Relaxed structures: Zr2CdN

In Zr2CdN, every Zr atom was replaced by Ti or Hf. Each began in the structure of Zr2CdN, and the atoms and the lattice relaxed within its symmetry.

Zr2CdN (Cmcm), relaxed in OFR2 (VASP):
{"group": "Cmcm", "cell": {"a": 3.269, "b": 17.975, "c": 4.556}, "sites": [["Cd", "4c", 0, 0.457, 0.75], ["N", "4c", 0, 0.2994, 0.25], ["Zr", "4c", 0, 0.1162, 0.75], ["Zr", "4c", 0, 0.2881, 0.75]]}

Zr2CdN (Cmcm), relaxed in r2SCAN+rVV10 (our DFT code):
{"group": "Cmcm", "cell": {"a": 3.281, "b": 18.016, "c": 4.559}, "sites": [["Cd", "4c", 0, 0.4574, 0.75], ["N", "4c", 0, 0.2994, 0.25], ["Zr", "4c", 0, 0.1163, 0.75], ["Zr", "4c", 0, 0.288, 0.75]]}

Zr2CdN (Cmcm), relaxed in optB88-vdW (CP2K):
{"group": "Cmcm", "cell": {"a": 3.289, "b": 18.222, "c": 4.596}, "sites": [["Cd", "4c", 0, 0.4559, 0.75], ["N", "4c", 0, 0.2988, 0.25], ["Zr", "4c", 0, 0.1176, 0.75], ["Zr", "4c", 0, 0.2879, 0.75]]}

Ti2CdN (Cmcm), relaxed in PBEsol (our DFT code):
{"group": "Cmcm", "cell": {"a": 3.007, "b": 17.248, "c": 4.245}, "sites": [["Cd", "4c", 0, 0.4525, 0.75], ["N", "4c", 0, 0.2969, 0.25], ["Ti", "4c", 0, 0.1241, 0.75], ["Ti", "4c", 0, 0.2851, 0.75]]}

Ti2CdN (Cmcm), relaxed in r2SCAN+rVV10 (our DFT code):
{"group": "Cmcm", "cell": {"a": 3.019, "b": 17.36, "c": 4.258}, "sites": [["Cd", "4c", 0, 0.453, 0.75], ["N", "4c", 0, 0.2967, 0.25], ["Ti", "4c", 0, 0.1242, 0.75], ["Ti", "4c", 0, 0.2858, 0.75]]}

Ti2CdN (Cmcm), relaxed in optB88-vdW (CP2K):
{"group": "Cmcm", "cell": {"a": 3.048, "b": 17.665, "c": 4.289}, "sites": [["Cd", "4c", 0, 0.451, 0.75], ["N", "4c", 0, 0.2962, 0.25], ["Ti", "4c", 0, 0.1263, 0.75], ["Ti", "4c", 0, 0.2848, 0.75]]}

Hf2CdN (Cmcm), relaxed in PBEsol (our DFT code) (doubtful: two programs disagree under PBEsol):
{"group": "Cmcm", "cell": {"a": 3.211, "b": 17.776, "c": 4.487}, "sites": [["Cd", "4c", 0, 0.4567, 0.75], ["Hf", "4c", 0, 0.1172, 0.75], ["Hf", "4c", 0, 0.2888, 0.75], ["N", "4c", 0, 0.2987, 0.25]]}

Hf2CdN (Cmcm), relaxed in OFR2 (VASP):
{"group": "Cmcm", "cell": {"a": 3.212, "b": 17.82, "c": 4.486}, "sites": [["Cd", "4c", 0, 0.4566, 0.75], ["Hf", "4c", 0, 0.1177, 0.75], ["Hf", "4c", 0, 0.2891, 0.75], ["N", "4c", 0, 0.2985, 0.25]]}

Hf2CdN (Cmcm), relaxed in r2SCAN+rVV10 (our DFT code):
{"group": "Cmcm", "cell": {"a": 3.225, "b": 17.864, "c": 4.496}, "sites": [["Cd", "4c", 0, 0.457, 0.75], ["Hf", "4c", 0, 0.1174, 0.75], ["Hf", "4c", 0, 0.2892, 0.75], ["N", "4c", 0, 0.2986, 0.25]]}

Hf2CdN (Cmcm), relaxed in HSE06 (our DFT code):
{"group": "Cmcm", "cell": {"a": 3.245, "b": 17.996, "c": 4.513}, "sites": [["Cd", "4c", 0, 0.4569, 0.75], ["Hf", "4c", 0, 0.1187, 0.75], ["Hf", "4c", 0, 0.2885, 0.75], ["N", "4c", 0, 0.2983, 0.25]]}

Hf2CdN (Cmcm), relaxed in optB88-vdW (CP2K):
{"group": "Cmcm", "cell": {"a": 3.237, "b": 18.143, "c": 4.527}, "sites": [["Cd", "4c", 0, 0.4559, 0.75], ["Hf", "4c", 0, 0.1195, 0.75], ["Hf", "4c", 0, 0.289, 0.75], ["N", "4c", 0, 0.2977, 0.25]]}

Ti2CdN (Cmcm), held on the lattice of Zr2CdN, relaxed in r2SCAN (our DFT code):
{"group": "Cmcm", "cell": {"a": 3.29, "b": 18.102, "c": 4.571}, "sites": [["Cd", "4c", 0, 0.4509, 0.75], ["N", "4c", 0, 0.2953, 0.25], ["Ti", "4c", 0, 0.1327, 0.75], ["Ti", "4c", 0, 0.2807, 0.75]]}

Ti2CdN (Cmcm), held on the lattice of Zr2CdN, relaxed in PBEsol (our DFT code):
{"group": "Cmcm", "cell": {"a": 3.253, "b": 17.886, "c": 4.545}, "sites": [["Cd", "4c", 0, 0.4506, 0.75], ["N", "4c", 0, 0.2957, 0.25], ["Ti", "4c", 0, 0.1314, 0.75], ["Ti", "4c", 0, 0.2805, 0.75]]}

Ti2CdN (Cmcm), held on the lattice of Zr2CdN, relaxed in r2SCAN+rVV10 (our DFT code):
{"group": "Cmcm", "cell": {"a": 3.281, "b": 18.018, "c": 4.559}, "sites": [["Cd", "4c", 0, 0.4512, 0.75], ["N", "4c", 0, 0.2954, 0.25], ["Ti", "4c", 0, 0.1318, 0.75], ["Ti", "4c", 0, 0.281, 0.75]]}

Ti2CdN (Cmcm), held on the lattice of Zr2CdN, relaxed in optB88-vdW (CP2K):
{"group": "Cmcm", "cell": {"a": 3.289, "b": 18.223, "c": 4.595}, "sites": [["Cd", "4c", 0, 0.4485, 0.75], ["N", "4c", 0, 0.295, 0.25], ["Ti", "4c", 0, 0.1336, 0.75], ["Ti", "4c", 0, 0.2805, 0.75]]}
